Relaxed structures from a DFT study of N on Se's site beside a vacancy of Se across the layer in free-standing monolayer 2H-MoSe2

They can include metastable forms and reference structures, such as a clean host or a free molecule. Learned potentials proposed many of the starting structures, and made any amorphous part.

A slab (Mo36NSe70, charge -1, net moment 2 μB), relaxed in HSE06:
107
Lattice="19.6876 0 0 -9.8438 17.05 0 0 0 19" pbc="T T F"
Se 3.252 1.891 7.835
Se 16.437 1.891 7.835
Se -1.622 4.711 7.835
Se 1.624 4.711 7.835
Se -8.215 16.13 7.835
Se 8.216 16.13 7.835
Se 6.554 1.893 7.862
Se 9.844 1.893 7.869
Se 13.135 1.893 7.861
Se 4.914 4.731 7.872
Se 8.201 4.733 7.866
Se 11.487 4.733 7.866
Se 14.775 4.731 7.872
Se -3.275 7.57 7.862
Se 0.001 7.564 7.868
Se 3.276 7.57 7.862
Se 6.56 7.576 7.866
Se 9.844 7.577 7.87
Se 13.129 7.576 7.866
Se -4.921 10.419 7.869
Se -1.639 10.416 7.866
Se 1.641 10.416 7.866
Se 4.922 10.419 7.869
Se 8.203 10.422 7.866
Se 11.486 10.422 7.866
Se -6.565 13.269 7.862
Se -3.282 13.262 7.866
Se 0.001 13.261 7.868
Se 3.284 13.262 7.866
Se 6.567 13.269 7.862
Se 9.844 13.271 7.873
Se -4.933 16.109 7.868
Se -1.642 16.103 7.866
Se 1.644 16.103 7.866
Se 4.934 16.109 7.868
N 0.001 1.894 8.996
Mo 0.001 0.019 9.48
Mo 3.262 0.011 9.51
Mo 6.56 0.003 9.513
Mo 13.129 0.003 9.513
Mo 16.427 0.011 9.51
Mo -1.623 2.831 9.48
Mo 1.624 2.831 9.48
Mo 4.91 2.829 9.512
Mo 8.197 2.838 9.515
Mo 11.492 2.838 9.515
Mo 14.779 2.829 9.512
Mo -3.264 5.678 9.512
Mo 0.001 5.66 9.51
Mo 3.265 5.678 9.512
Mo 6.561 5.682 9.514
Mo 9.844 5.679 9.516
Mo 13.127 5.682 9.514
Mo -4.916 8.52 9.515
Mo -1.641 8.52 9.513
Mo 1.642 8.52 9.513
Mo 4.917 8.52 9.515
Mo 8.201 8.526 9.516
Mo 11.488 8.526 9.516
Mo -6.563 11.373 9.515
Mo -3.278 11.367 9.516
Mo 0.001 11.364 9.516
Mo 3.28 11.367 9.516
Mo 6.564 11.373 9.515
Mo 9.844 11.368 9.515
Mo -8.198 14.225 9.512
Mo -4.926 14.209 9.513
Mo -1.642 14.209 9.516
Mo 1.643 14.209 9.516
Mo 4.927 14.209 9.513
Mo 8.199 14.225 9.512
Mo 0.001 17.047 9.516
Se 3.228 1.905 11.164
Se 6.551 1.893 11.165
Se 9.844 1.893 11.161
Se 13.138 1.894 11.165
Se 16.461 1.905 11.164
Se -1.623 4.683 11.164
Se 1.624 4.683 11.164
Se 4.91 4.728 11.152
Se 8.2 4.733 11.164
Se 11.489 4.733 11.164
Se 14.779 4.728 11.152
Se -3.274 7.567 11.165
Se 0.001 7.56 11.156
Se 3.275 7.566 11.165
Se 6.559 7.575 11.164
Se 9.844 7.577 11.162
Se 13.13 7.575 11.164
Se -4.921 10.419 11.161
Se -1.639 10.415 11.164
Se 1.641 10.415 11.164
Se 4.922 10.419 11.161
Se 8.203 10.423 11.164
Se 11.486 10.423 11.164
Se -6.568 13.272 11.165
Se -3.284 13.263 11.164
Se 0.001 13.261 11.163
Se 3.285 13.263 11.164
Se 6.569 13.272 11.165
Se 9.844 13.275 11.152
Se -8.239 16.143 11.164
Se -4.936 16.111 11.156
Se -1.644 16.104 11.164
Se 1.645 16.104 11.164
Se 4.937 16.111 11.156
Se 8.241 16.143 11.164

A slab (Mo36NSe70, charge +1), relaxed in rev-vdW-DF2:
107
Lattice="19.8217 0 0 -9.9108 17.1661 0 0 0 19" pbc="T T F"
Se 3.262 1.919 7.82
Se 6.603 1.909 7.825
Se 9.911 1.908 7.835
Se 13.219 1.909 7.825
Se 16.561 1.919 7.82
Se -1.641 4.726 7.82
Se 1.641 4.727 7.82
Se 4.96 4.771 7.827
Se 8.261 4.768 7.827
Se 11.561 4.768 7.827
Se 14.862 4.771 7.827
Se -3.303 7.625 7.824
Se 0 7.602 7.839
Se 3.303 7.625 7.824
Se 6.608 7.631 7.827
Se 9.911 7.629 7.83
Se 13.214 7.631 7.827
Se -4.956 10.49 7.835
Se -1.652 10.483 7.838
Se 1.652 10.483 7.838
Se 4.956 10.49 7.835
Se 8.258 10.489 7.827
Se 11.564 10.489 7.827
Se 9.911 13.346 7.828
Se -6.611 13.354 7.825
Se -3.31 13.355 7.838
Se 0 13.351 7.842
Se 3.31 13.355 7.838
Se 6.611 13.354 7.825
Se -8.29 16.243 7.82
Se -4.98 16.227 7.84
Se -1.658 16.216 7.838
Se 1.658 16.216 7.838
Se 4.98 16.227 7.84
Se 8.29 16.243 7.821
Mo 0 0.044 9.486
Mo 3.259 0.026 9.506
Mo 6.594 0.012 9.506
Mo 9.911 0.003 9.509
Mo 13.228 0.012 9.506
Mo 16.563 0.026 9.506
Mo -1.612 2.838 9.485
Mo 1.613 2.839 9.485
Mo 4.942 2.856 9.491
Mo 8.251 2.864 9.504
Mo 11.571 2.864 9.504
Mo 14.88 2.856 9.491
Mo -3.293 5.713 9.491
Mo 0 5.671 9.505
Mo 3.292 5.713 9.491
Mo 6.611 5.724 9.499
Mo 9.911 5.72 9.502
Mo 13.211 5.724 9.499
Mo -1.655 8.566 9.505
Mo 1.655 8.566 9.505
Mo 4.954 8.575 9.503
Mo 8.258 8.584 9.502
Mo 11.564 8.584 9.502
Mo 14.868 8.575 9.503
Mo -3.306 11.443 9.508
Mo 0 11.437 9.511
Mo 3.306 11.443 9.508
Mo 6.613 11.45 9.504
Mo 9.911 11.44 9.5
Mo 13.208 11.449 9.504
Mo -8.261 14.319 9.492
Mo -4.972 14.311 9.506
Mo -1.658 14.309 9.511
Mo 1.658 14.309 9.511
Mo 4.972 14.311 9.506
Mo 8.261 14.319 9.492
N 0.001 1.907 10.021
Se 3.244 1.936 11.174
Se 6.593 1.916 11.179
Se 9.911 1.913 11.176
Se 13.23 1.917 11.179
Se 16.578 1.937 11.174
Se -1.647 4.703 11.173
Se 1.647 4.703 11.174
Se 4.952 4.767 11.161
Se 8.258 4.77 11.177
Se 11.563 4.77 11.177
Se 14.869 4.767 11.161
Se -3.304 7.612 11.178
Se 0 7.6 11.17
Se 3.304 7.612 11.178
Se 6.608 7.628 11.177
Se 9.911 7.63 11.174
Se 13.213 7.628 11.177
Se -4.96 10.488 11.176
Se -1.654 10.479 11.179
Se 1.654 10.479 11.179
Se 4.96 10.488 11.176
Se 8.261 10.49 11.177
Se 11.561 10.49 11.177
Se -6.622 13.359 11.179
Se -3.315 13.355 11.179
Se 0 13.351 11.18
Se 3.315 13.355 11.18
Se 6.622 13.359 11.179
Se 9.911 13.355 11.161
Se -8.313 16.249 11.175
Se -4.981 16.227 11.171
Se -1.66 16.22 11.18
Se 1.66 16.22 11.18
Se 4.981 16.228 11.171
Se 8.313 16.249 11.175

A slab (Mo36NSe70, net moment 1 μB), relaxed in rev-vdW-DF2:
107
Lattice="19.8217 0 0 -9.9108 17.1661 0 0 0 19" pbc="T T F"
Se 3.276 1.907 7.803
Se 6.605 1.905 7.818
Se 9.911 1.905 7.827
Se 13.218 1.907 7.821
Se 16.548 1.915 7.81
Se -1.647 4.701 7.824
Se 1.643 4.697 7.822
Se 4.952 4.763 7.826
Se 8.259 4.765 7.819
Se 11.564 4.766 7.821
Se 14.869 4.763 7.832
Se -3.301 7.615 7.819
Se -0.001 7.597 7.828
Se 3.3 7.614 7.816
Se 6.605 7.628 7.816
Se 9.911 7.629 7.818
Se 13.217 7.628 7.818
Se -4.955 10.49 7.821
Se -1.651 10.48 7.823
Se 1.652 10.48 7.822
Se 4.956 10.49 7.82
Se 8.258 10.494 7.811
Se 11.565 10.493 7.811
Se 0.001 13.35 7.827
Se -6.609 13.363 7.809
Se -3.306 13.354 7.823
Se 3.308 13.355 7.822
Se 6.612 13.365 7.809
Se 9.911 13.361 7.807
Se -4.969 16.224 7.828
Se -1.654 16.213 7.827
Se 1.657 16.214 7.827
Se 4.973 16.227 7.83
Se -8.282 16.266 7.804
Se 8.291 16.27 7.809
Mo 3.279 0.024 9.496
Mo 6.602 0.006 9.497
Mo 9.911 -0.002 9.499
Mo 13.221 0.007 9.499
Mo 16.545 0.027 9.498
Mo 0.009 0.098 9.458
Mo 1.657 2.817 9.505
Mo 4.951 2.847 9.488
Mo 14.869 2.848 9.495
Mo 18.153 2.834 9.521
Mo 8.254 2.86 9.495
Mo 11.567 2.86 9.497
Mo -3.291 5.712 9.496
Mo -0.002 5.674 9.495
Mo 3.29 5.708 9.491
Mo 6.609 5.722 9.49
Mo 9.91 5.721 9.492
Mo 13.212 5.723 9.494
Mo -4.952 8.578 9.492
Mo -1.654 8.568 9.494
Mo 1.654 8.567 9.492
Mo 4.952 8.576 9.489
Mo 8.257 8.587 9.487
Mo 11.564 8.587 9.488
Mo -3.304 11.443 9.492
Mo 0.001 11.436 9.494
Mo 3.305 11.443 9.491
Mo 9.911 11.45 9.479
Mo -6.613 11.456 9.486
Mo 6.614 11.456 9.485
Mo -8.262 14.331 9.471
Mo -4.965 14.31 9.491
Mo -1.655 14.305 9.497
Mo 1.656 14.305 9.497
Mo 4.967 14.311 9.491
Mo 8.265 14.333 9.472
N -0.007 1.95 10.016
Se 9.912 13.367 11.139
Se -8.317 16.265 11.147
Se 8.319 16.269 11.148
Se 3.274 1.922 11.186
Se 6.602 1.909 11.171
Se 9.91 1.908 11.167
Se 13.217 1.909 11.175
Se 16.541 1.918 11.197
Se -1.638 4.73 11.19
Se 1.636 4.718 11.179
Se 4.952 4.764 11.155
Se 8.258 4.769 11.165
Se 11.562 4.77 11.167
Se 14.868 4.766 11.16
Se -3.303 7.619 11.169
Se 0.001 7.599 11.157
Se 3.302 7.614 11.165
Se 6.607 7.631 11.161
Se 9.91 7.634 11.159
Se 13.213 7.632 11.164
Se -4.961 10.493 11.159
Se -1.652 10.48 11.164
Se 1.654 10.479 11.162
Se 4.961 10.492 11.157
Se 8.262 10.498 11.156
Se 11.56 10.499 11.157
Se 0.001 13.347 11.165
Se -6.625 13.369 11.159
Se -3.311 13.352 11.164
Se 3.313 13.352 11.164
Se 6.627 13.369 11.158
Se -4.972 16.22 11.162
Se -1.656 16.213 11.169
Se 1.657 16.212 11.17
Se 4.975 16.22 11.163

A slab (Mo36NSe70, charge -1, net moment 2 μB), relaxed in rev-vdW-DF2:
107
Lattice="19.8217 0 0 -9.9108 17.1661 0 0 0 19" pbc="T T F"
Se 3.248 1.917 7.813
Se 6.595 1.905 7.818
Se 9.911 1.906 7.824
Se 13.227 1.905 7.818
Se 16.573 1.916 7.813
Se -1.632 4.716 7.813
Se 1.632 4.716 7.813
Se 4.942 4.76 7.83
Se 8.255 4.765 7.82
Se 11.567 4.765 7.82
Se 14.88 4.76 7.83
Se -3.296 7.62 7.818
Se 0 7.609 7.83
Se 3.296 7.62 7.818
Se 6.602 7.628 7.82
Se 9.911 7.629 7.822
Se 13.22 7.627 7.82
Se -4.954 10.491 7.824
Se -1.651 10.486 7.822
Se 1.651 10.486 7.822
Se 4.954 10.491 7.824
Se 8.258 10.496 7.82
Se 11.564 10.496 7.82
Se -6.612 13.363 7.818
Se -3.307 13.355 7.822
Se 0 13.351 7.824
Se 3.307 13.355 7.822
Se 6.611 13.363 7.818
Se 9.911 13.367 7.83
Se -4.973 16.223 7.83
Se -1.656 16.214 7.822
Se 1.656 16.214 7.822
Se 4.973 16.223 7.831
Se -8.296 16.256 7.814
Se 8.295 16.256 7.814
Mo 0 0.019 9.513
Mo 3.276 0.016 9.497
Mo 6.602 0.003 9.495
Mo 13.219 0.003 9.495
Mo 16.545 0.016 9.497
Mo 4.941 2.846 9.492
Mo 14.881 2.846 9.492
Mo -1.636 2.852 9.511
Mo 1.636 2.853 9.512
Mo 8.251 2.857 9.492
Mo 11.571 2.857 9.492
Mo -3.283 5.717 9.491
Mo 0 5.691 9.496
Mo 3.283 5.717 9.491
Mo 6.604 5.72 9.491
Mo 9.911 5.718 9.491
Mo 13.218 5.72 9.491
Mo -4.948 8.578 9.492
Mo -1.652 8.578 9.494
Mo 1.653 8.577 9.494
Mo 4.948 8.578 9.492
Mo 8.255 8.585 9.491
Mo 11.567 8.585 9.491
Mo -3.301 11.446 9.493
Mo 0 11.442 9.494
Mo 3.301 11.446 9.493
Mo 9.911 11.447 9.491
Mo -6.608 11.453 9.492
Mo 6.608 11.453 9.492
Mo -8.253 14.325 9.492
Mo -4.961 14.308 9.495
Mo -1.654 14.306 9.494
Mo 1.654 14.306 9.494
Mo 4.961 14.307 9.495
Mo 8.253 14.325 9.492
Mo 0 17.163 9.493
N 0 1.908 9.99
Se 3.264 1.91 11.187
Se 6.595 1.908 11.168
Se 9.911 1.907 11.161
Se 13.227 1.907 11.168
Se 16.558 1.91 11.187
Se -1.634 4.733 11.187
Se 1.634 4.733 11.187
Se 4.944 4.762 11.154
Se 8.256 4.766 11.162
Se 11.566 4.766 11.162
Se 14.878 4.762 11.154
Se -3.297 7.619 11.168
Se 0 7.61 11.16
Se 3.298 7.619 11.168
Se 6.603 7.628 11.162
Se 9.911 7.629 11.159
Se 13.219 7.628 11.162
Se -4.955 10.491 11.161
Se -1.651 10.486 11.165
Se 1.651 10.486 11.165
Se 4.955 10.49 11.161
Se 8.259 10.495 11.162
Se 11.563 10.495 11.162
Se -6.614 13.362 11.168
Se -3.307 13.354 11.165
Se 0 13.351 11.164
Se 3.307 13.354 11.165
Se 6.613 13.362 11.168
Se 9.911 13.364 11.154
Se -8.281 16.245 11.187
Se -4.972 16.222 11.161
Se -1.656 16.214 11.165
Se 1.655 16.214 11.165
Se 4.972 16.222 11.161
Se 8.281 16.245 11.187

A slab (Mo36NSe70, charge -2, net moment 3 μB), relaxed in rev-vdW-DF2:
107
Lattice="19.8217 0 0 -9.9108 17.1661 0 0 0 19" pbc="T T F"
Se 3.251 1.916 7.818
Se 6.595 1.905 7.824
Se 9.911 1.905 7.829
Se 13.226 1.903 7.821
Se 16.568 1.913 7.81
Se -1.632 4.721 7.81
Se 1.636 4.724 7.815
Se 4.943 4.762 7.837
Se 8.257 4.764 7.827
Se 11.568 4.764 7.826
Se 14.882 4.759 7.837
Se -3.294 7.621 7.822
Se 0.001 7.61 7.835
Se 3.296 7.623 7.821
Se 6.603 7.628 7.826
Se 9.912 7.629 7.828
Se 13.221 7.627 7.826
Se -4.953 10.491 7.83
Se -1.65 10.486 7.827
Se 1.65 10.487 7.826
Se 4.953 10.491 7.829
Se 8.258 10.495 7.826
Se 11.565 10.495 7.827
Se -6.611 13.363 7.824
Se -3.306 13.355 7.827
Se -0.001 13.352 7.827
Se 3.305 13.354 7.826
Se 6.608 13.361 7.82
Se 9.911 13.366 7.838
Se -4.975 16.224 7.838
Se -1.656 16.213 7.827
Se 1.656 16.213 7.826
Se 4.973 16.221 7.835
Se 8.289 16.248 7.815
Se -8.292 16.254 7.817
Mo 3.274 0.017 9.501
Mo 6.604 0.003 9.498
Mo 13.219 0.002 9.496
Mo 16.544 0.016 9.498
Mo 19.815 0.006 9.514
Mo 4.945 2.847 9.498
Mo 14.879 2.841 9.494
Mo -1.651 2.859 9.505
Mo 1.642 2.862 9.514
Mo 8.251 2.856 9.496
Mo 11.573 2.856 9.495
Mo -3.28 5.72 9.495
Mo -0.001 5.691 9.498
Mo 3.287 5.726 9.495
Mo 6.605 5.721 9.495
Mo 9.913 5.718 9.494
Mo 13.22 5.719 9.494
Mo -4.946 8.577 9.495
Mo -1.651 8.578 9.497
Mo 1.654 8.579 9.496
Mo 4.947 8.579 9.495
Mo 8.257 8.584 9.494
Mo 11.567 8.584 9.494
Mo -3.3 11.446 9.496
Mo 0 11.444 9.496
Mo 3.3 11.446 9.495
Mo 9.911 11.448 9.495
Mo -6.607 11.454 9.496
Mo 6.607 11.454 9.495
Mo -8.252 14.322 9.498
Mo -4.959 14.307 9.498
Mo -1.653 14.305 9.497
Mo 1.652 14.305 9.496
Mo 4.959 14.305 9.496
Mo 8.246 14.318 9.495
Mo 0 17.162 9.496
N -0.001 1.906 9.919
Se 3.264 1.913 11.189
Se 6.598 1.906 11.171
Se 9.912 1.906 11.162
Se 13.227 1.904 11.17
Se 16.56 1.909 11.188
Se -1.632 4.731 11.188
Se 1.637 4.737 11.188
Se 4.944 4.764 11.156
Se 8.257 4.765 11.163
Se 11.568 4.765 11.163
Se 14.881 4.76 11.153
Se -3.295 7.62 11.17
Se 0 7.61 11.16
Se 3.298 7.623 11.171
Se 6.604 7.628 11.163
Se 9.912 7.629 11.161
Se 13.22 7.626 11.163
Se -4.954 10.49 11.162
Se -1.65 10.486 11.166
Se 1.651 10.487 11.165
Se 4.954 10.491 11.161
Se 8.258 10.494 11.163
Se 11.564 10.495 11.163
Se -6.611 13.361 11.171
Se -3.306 13.354 11.166
Se 0 13.351 11.165
Se 3.306 13.354 11.165
Se 6.609 13.36 11.171
Se 9.908 13.365 11.155
Se -8.284 16.245 11.19
Se -4.974 16.223 11.161
Se -1.655 16.213 11.166
Se 1.656 16.213 11.165
Se 4.972 16.222 11.159
Se 8.278 16.241 11.188
